Relaxed structures from a DFT study of the ligand transfer F* + Si(CH3)4 → CH3* + SiF(CH3)3, which hands CH3 to a top Sn atom (originally bonded to 6 F) on SnF4(001)

They can include metastable forms and reference structures, such as a clean host or a free molecule. Learned potentials proposed many of the starting structures, and made any amorphous part.

A slab (C4F120H12SiSn30), relaxed in r2SCAN+rVV10 with the first 40 atoms held:
167
Lattice="12.8433 0 0 0.0001 12.8432 0 0 0 30" pbc="T T F"
F 6.421 -0.001 6
F 2.568 1.284 6
F 11.558 2.568 6
F 7.705 3.852 6
F 3.853 5.136 6
F 0 6.421 6
F 8.99 7.705 6
F 5.137 8.99 6
F 1.284 10.274 6
F 10.274 11.558 6
Sn 6.421 -0.001 7.871
F 4.495 0.642 7.851
F 10.916 0.641 7.852
Sn 2.568 1.284 7.872
F 0.641 1.926 7.852
F 7.064 1.926 7.851
Sn 11.558 2.568 7.872
F 3.21 3.21 7.852
F 9.632 3.211 7.852
Sn 7.705 3.852 7.872
F 5.779 4.495 7.852
F 12.201 4.494 7.852
Sn 3.852 5.137 7.872
F 1.926 5.779 7.852
F 8.348 5.779 7.852
Sn -0.001 6.421 7.871
F 4.495 7.063 7.851
F 10.916 7.063 7.852
Sn 8.99 7.705 7.872
F 0.642 8.347 7.852
F 7.063 8.348 7.852
Sn 5.137 8.989 7.872
F 3.21 9.632 7.852
F 9.633 9.632 7.852
Sn 1.284 10.274 7.872
F 5.779 10.916 7.852
F 12.201 10.916 7.852
Sn 10.274 11.558 7.872
F 1.927 12.2 7.852
F 8.348 12.2 7.852
F 0 0.002 9.811
F 6.422 -0.001 9.761
F 2.567 1.284 9.761
F 8.99 1.282 9.809
F 5.137 2.571 9.82
F 11.559 2.568 9.762
F 1.284 3.851 9.813
F 7.705 3.852 9.761
F 3.852 5.137 9.761
F 10.275 5.139 9.816
F 0.001 6.421 9.761
F 6.42 6.42 9.821
F 2.57 7.707 9.82
F 8.989 7.706 9.761
F 5.138 8.989 9.761
F 11.558 8.988 9.816
F 1.284 10.274 9.761
F 7.706 10.275 9.81
F 3.852 11.556 9.818
F 10.274 11.558 9.762
Sn 0 -0.001 11.7
F 4.493 0.643 11.696
F 10.916 0.642 11.7
Sn 8.99 1.285 11.699
F 0.648 1.925 11.709
F 7.064 1.929 11.703
Sn 5.137 2.568 11.711
F 3.212 3.213 11.708
F 9.625 3.213 11.699
Sn 1.284 3.854 11.703
F 5.779 4.494 11.713
F 12.202 4.498 11.704
Sn 10.274 5.137 11.706
F 1.929 5.779 11.707
F 8.347 5.778 11.707
Sn 6.421 6.42 11.711
F 4.495 7.062 11.712
F 10.916 7.064 11.706
Sn 2.569 7.706 11.71
F 0.643 8.348 11.707
F 7.062 8.348 11.705
Sn 11.559 8.99 11.706
F 3.21 9.633 11.712
F 9.631 9.629 11.703
Sn 7.706 10.273 11.699
F 5.779 10.914 11.705
F 12.208 10.914 11.698
Sn 3.853 11.559 11.708
F 1.926 12.2 11.706
F 8.344 12.202 11.706
F 6.375 0.019 13.634
F 8.983 1.285 13.588
F 5.139 2.567 13.601
F 11.533 2.58 13.624
F 1.287 3.853 13.592
F 10.272 5.138 13.596
F 0.001 6.427 13.65
F 6.424 6.423 13.601
F 2.567 7.703 13.6
F 11.56 8.989 13.595
F 7.702 10.276 13.589
F 10.301 11.547 13.624
F 3.854 11.559 13.599
F 0.005 12.841 13.59
F 2.618 1.272 13.651
F 7.702 3.856 13.666
F 3.862 5.135 13.669
F 8.988 7.701 13.651
F 5.131 8.986 13.66
F 1.284 10.271 13.664
F 10.917 0.642 15.532
Sn 2.566 1.285 15.54
F 0.639 1.931 15.471
Sn 11.56 2.568 15.514
F 12.194 4.497 15.547
Sn 0 6.421 15.54
Sn 8.991 7.707 15.54
F 9.637 9.632 15.547
Sn 10.275 11.56 15.514
F 8.352 12.199 15.466
Sn 6.426 12.841 15.521
F 7.05 1.929 15.565
F 3.226 3.205 15.575
F 9.632 3.203 15.568
Sn 7.706 3.853 15.556
F 5.783 4.503 15.59
Sn 3.854 5.136 15.559
F 1.924 5.773 15.559
F 8.35 5.78 15.575
F 4.497 7.065 15.579
F 10.917 7.065 15.562
F 0.64 8.348 15.573
F 7.066 8.354 15.561
Sn 5.137 8.991 15.55
F 3.208 9.624 15.578
Sn 1.285 10.275 15.554
F 5.765 10.924 15.55
F 12.202 10.922 15.572
F 1.941 12.197 15.56
F 4.496 0.64 15.657
F 2.416 1.323 17.403
F 11.595 2.55 17.386
F 7.721 3.843 17.427
F 3.832 5.152 17.43
F 12.841 6.41 17.411
F 8.993 7.718 17.412
F 5.155 9.007 17.422
F 1.277 10.282 17.425
F 10.232 11.58 17.385
F 6.559 12.787 17.389
H 5.359 2.015 18.163
H 4.389 11.917 18.305
H 3.896 2.658 18.931
C 4.881 2.227 19.123
H 2.854 12.353 19.074
C 3.904 12.124 19.263
H 5.485 2.99 19.62
H 3.943 11.201 19.847
H 7.11 12.772 19.81
Si 4.763 0.677 20.181
C 6.482 0.131 20.679
H 6.979 0.898 21.277
H 6.443 12.062 21.279
H 2.753 1.39 21.462
C 3.77 1.08 21.716
H 4.232 1.891 22.284
H 3.696 0.214 22.377
